Relaxed crystal structures

YMnO2(BO3) (Pmmn), relaxed in r2SCAN+U:
{"group": "Pmmn", "origin": 2, "cell": {"a": 3.675, "b": 6.824, "c": 8.154}, "sites": [["Y", "2a", 0.25, 0.25, 0.222], ["Mn", "2b", 0.25, 0.75, 0.4225], ["B", "2b", 0.25, 0.75, 0.1311], ["O", "2a", 0.25, 0.25, 0.5569], ["O", "2b", 0.25, 0.75, 0.6398], ["O", "2b", 0.25, 0.75, 0.9672], ["O", "4e", 0.25, 0.5855, 0.2313]]}

YMnO2(BO3) (C2/c), relaxed in r2SCAN+U:
{"group": "A2/a", "cell": {"a": 6.595, "b": 8.264, "c": 6.173, "beta": 112.53}, "sites": [["Y", "4e", 0.25, 0.1563, 0], ["Mn", "4b", 0.5, 0, 0.5], ["B", "4e", 0.75, 0.1874, 0], ["O", "4e", 0.75, 0.0799, 0.5], ["O", "8f", 0.9154, 0.0751, 0.1744], ["O", "8f", 0.3764, 0.2137, 0.3958]]}

YMnO2(BO3) (P212121), relaxed in r2SCAN+U:
{"group": "P2_12_12_1", "cell": {"a": 7.234, "b": 5.443, "c": 8.505}, "sites": [["Y", "4a", 0.6097, 0.7343, 0.0982], ["Mn", "4a", -0.0055, -0.0214, 0.2575], ["B", "4a", 0.4235, 0.2851, 0.0348], ["O", "4a", 0.1679, 0.22, 0.2067], ["O", "4a", 0.518, 0.3406, 0.1684], ["O", "4a", 0.3751, 0.4931, -0.0548], ["O", "4a", 0.4097, 0.0482, -0.0272], ["O", "4a", 0.853, 0.2362, 0.3325]]}

YMnO2(BO3) (P3c1), relaxed in r2SCAN+U:
{"group": "P3c1", "cell": {"a": 4.86, "c": 25.351}, "sites": [["Mn", "2b", "1/3", "2/3", 0], ["Mn", "2c", "2/3", "1/3", 0.0009], ["O", "6d", 0.3836, 0.0001, 0.0419], ["Y", "2a", 0, 0, 0.0947], ["B", "2b", "1/3", "2/3", 0.1521], ["O", "6d", 0.0562, 0.6767, 0.1525], ["Y", "2c", "2/3", "1/3", 0.2069], ["B", "2a", 0, 0, 0.2638], ["O", "6d", 0.2798, -0.0056, 0.2637], ["Y", "2b", "1/3", "2/3", 0.32], ["B", "2c", "2/3", "1/3", 0.3759], ["O", "6d", 0.3605, 0.2864, 0.3725], ["Mn", "2a", 0, 0, 0.4196], ["O", "6d", 0.3257, -0.005, 0.4594]]}

YMnO2(BO3) (P3), relaxed in r2SCAN+U:
{"group": "P3", "cell": {"a": 4.871, "c": 25.292}, "sites": [["Mn", "1b", "1/3", "2/3", -0.0002], ["Mn", "1c", "2/3", "1/3", 0], ["O", "3d", 0.3862, -0.0004, 0.0416], ["Y", "1a", 0, 0, 0.0939], ["B", "1b", "1/3", "2/3", 0.1514], ["O", "3d", 0.0582, 0.6795, 0.1519], ["Y", "1c", "2/3", "1/3", 0.2059], ["B", "1a", 0, 0, 0.2633], ["O", "3d", 0.2841, 0.0048, 0.2636], ["Y", "1b", "1/3", "2/3", 0.3185], ["B", "1c", "2/3", "1/3", 0.3758], ["O", "3d", 0.3866, 0.3365, 0.376], ["Y", "1a", 0, 0, 0.431], ["B", "1b", "1/3", "2/3", 0.4883], ["O", "3d", 0.6157, 0.668, 0.4885], ["Y", "1c", "2/3", "1/3", 0.5436], ["B", "1a", 0, 0, 0.6004], ["O", "3d", 0.0076, -0.2782, 0.6004], ["Y", "1b", "1/3", "2/3", 0.6566], ["B", "1c", "2/3", "1/3", 0.7126], ["O", "3d", 0.7161, 0.64, 0.7089], ["Mn", "1a", 0, 0, 0.7565], ["O", "3d", 0.0053, 0.6638, 0.795], ["Mn", "1b", "1/3", "2/3", 0.8368], ["Mn", "1c", "2/3", "1/3", 0.8376], ["O", "3d", 0.345, 0.0009, 0.8755], ["Mn", "1a", 0, 0, 0.9205], ["O", "3d", 0.676, 0, 0.9598]]}

YMnO2(BO3) (P3c1), relaxed in r2SCAN+U:
{"group": "P3c1", "cell": {"a": 4.852, "c": 25.651}, "sites": [["Mn", "2b", "1/3", "2/3", 0], ["Mn", "2c", "2/3", "1/3", 0.0004], ["O", "6d", 0.369, -0.001, 0.0417], ["Y", "2a", 0, 0, 0.0907], ["B", "2b", "1/3", "2/3", 0.1525], ["O", "6d", 0.056, 0.6772, 0.1536], ["Y", "2c", "2/3", "1/3", 0.2022], ["B", "2a", 0, 0, 0.2649], ["O", "6d", 0.2593, -0.0464, 0.2623], ["Mn", "2b", "1/3", "2/3", 0.3057], ["B", "2c", "2/3", "1/3", 0.3451], ["O", "6d", 0.4062, 0.3782, 0.3469], ["Y", "2a", 0, 0, 0.4117], ["O", "6d", 0.3672, 0.0011, 0.4579]]}

YMnO2(BO3) (C2/m), relaxed in r2SCAN+U:
{"group": "C2/m", "cell": {"a": 4.871, "b": 13.43, "c": 5.313, "beta": 85.79}, "sites": [["Mn", "4g", 0, 0.1928, 0], ["Y", "4h", 0.5, 0.1318, 0.5], ["B", "4i", 0.0058, 0, 0.2543], ["O", "4i", 0.265, 0, 0.3306], ["O", "8j", 0.8598, 0.0883, 0.2174], ["O", "8j", 0.2911, 0.2167, 0.2073]]}

YMnO2(BO3) (P-1), relaxed in r2SCAN+U:
{"group": "P-1", "cell": {"a": 4.859, "b": 5.327, "c": 7.066, "alpha": 87.34, "beta": 71.53, "gamma": 86.02}, "sites": [["Y", "2i", 0.1058, 0.0183, 0.2371], ["Mn", "2i", 0.3079, 0.4916, 0.8854], ["B", "2i", 0.4879, 0.246, 0.5125], ["O", "2i", 0.0178, 0.7186, 0.048], ["O", "2i", 0.2339, 0.1669, 0.5025], ["O", "2i", 0.282, 0.6894, 0.656], ["O", "2i", 0.4097, 0.3094, 0.0871], ["O", "2i", 0.4598, 0.7452, 0.3026]]}

YBO3 (R-3c), relaxed in r2SCAN+U:
{"group": "R-3c", "cell": {"a": 4.975, "c": 16.63}, "sites": [["Y", "6b", 0, 0, 0], ["B", "6a", 0, 0, 0.25], ["O", "18e", 0.277, 0, 0.25]]}

YMnO2(BO3) (P-1), relaxed in r2SCAN+U:
{"group": "P-1", "cell": {"a": 5.131, "b": 5.171, "c": 6.621, "alpha": 104.25, "beta": 102.24, "gamma": 106.54}, "sites": [["Y", "2i", 0.3567, 0.6709, 0.2234], ["Mn", "1a", 0, 0, 0], ["Mn", "1b", 0, 0, 0.5], ["B", "2i", 0.3018, 0.6772, 0.7416], ["O", "2i", 0.0803, 0.921, 0.2474], ["O", "2i", 0.094, 0.6742, 0.8667], ["O", "2i", 0.2579, 0.392, 0.5936], ["O", "2i", 0.31, 0.8762, 0.6155], ["O", "2i", 0.4088, 0.2446, 0.0779]]}

YMnO2(BO3) (Pnna), relaxed in r2SCAN+U:
{"group": "Pnna", "cell": {"a": 4.939, "b": 5.216, "c": 13.392}, "sites": [["Mn", "4c", 0.25, 0, 0.0553], ["Y", "4c", 0.25, 0.5, 0.866], ["B", "4d", 0.764, 0.25, 0.75], ["O", "4d", 0.0379, 0.25, 0.75], ["O", "8e", 0.6171, 0.2301, 0.8382], ["O", "8e", 0.0615, 0.2031, 0.9643]]}

YMnO2(BO3) (P21/c), relaxed in r2SCAN+U:
{"group": "P2_1/c", "cell": {"a": 10.159, "b": 5.007, "c": 14.416, "beta": 111.47}, "sites": [["Y", "4e", 0.1355, 0.0318, 0.2158], ["Y", "4e", 0.2596, 0.5137, 0.4678], ["Mn", "4e", 0.4141, 0.0274, 0.7911], ["Mn", "4e", 0.4564, 0.5374, 0.8964], ["B", "4e", 0.081, 0.0361, 0.4049], ["B", "4e", 0.1965, 0.5324, 0.0923], ["O", "4e", 0.052, 0.235, 0.3356], ["O", "4e", 0.065, 0.724, 0.8801], ["O", "4e", 0.1453, 0.1242, 0.5038], ["O", "4e", 0.1844, 0.7007, 0.5908], ["O", "4e", 0.2468, 0.1258, 0.6754], ["O", "4e", 0.306, 0.7427, 0.8097], ["O", "4e", 0.3323, 0.2404, 0.8642], ["O", "4e", 0.3956, 0.6239, 0.0003], ["O", "4e", 0.4494, 0.1344, 0.099], ["O", "4e", 0.4899, 0.6379, 0.2036]]}

LuMnBO5 (P21/c), relaxed in r2SCAN+U:
{"group": "P2_1/c", "cell": {"a": 10.042, "b": 4.946, "c": 14.402, "beta": 111.37}, "sites": [["Lu", "4e", 0.1298, 0.0265, 0.2118], ["Lu", "4e", 0.2637, 0.5076, 0.4746], ["Mn", "4e", 0.4116, 0.0201, 0.7901], ["Mn", "4e", 0.4548, 0.5288, 0.8959], ["B", "4e", 0.081, 0.0184, 0.4037], ["B", "4e", 0.1944, 0.5319, 0.0916], ["O", "4e", 0.044, 0.2051, 0.3292], ["O", "4e", 0.0685, 0.7498, 0.8863], ["O", "4e", 0.1452, 0.1219, 0.5014], ["O", "4e", 0.1836, 0.6975, 0.5912], ["O", "4e", 0.2416, 0.1292, 0.6747], ["O", "4e", 0.3044, 0.7263, 0.8054], ["O", "4e", 0.3313, 0.2251, 0.8672], ["O", "4e", 0.3944, 0.6307, -0.0007], ["O", "4e", 0.4487, 0.1425, 0.1011], ["O", "4e", 0.4879, 0.6479, 0.2021]]}

LuMnBO5 (P-1), relaxed in r2SCAN+U:
{"group": "P-1", "cell": {"a": 4.803, "b": 5.256, "c": 7.013, "alpha": 87.37, "beta": 71.95, "gamma": 86.46}, "sites": [["Lu", "2i", 0.1012, 0.0205, 0.2399], ["Mn", "2i", 0.3075, 0.4906, 0.8855], ["B", "2i", 0.4901, 0.2441, 0.514], ["O", "2i", 0.0219, 0.724, 0.048], ["O", "2i", 0.2314, 0.1657, 0.5034], ["O", "2i", 0.2786, 0.6888, 0.6548], ["O", "2i", 0.4018, 0.3097, 0.0922], ["O", "2i", 0.4559, 0.7499, 0.2998]]}
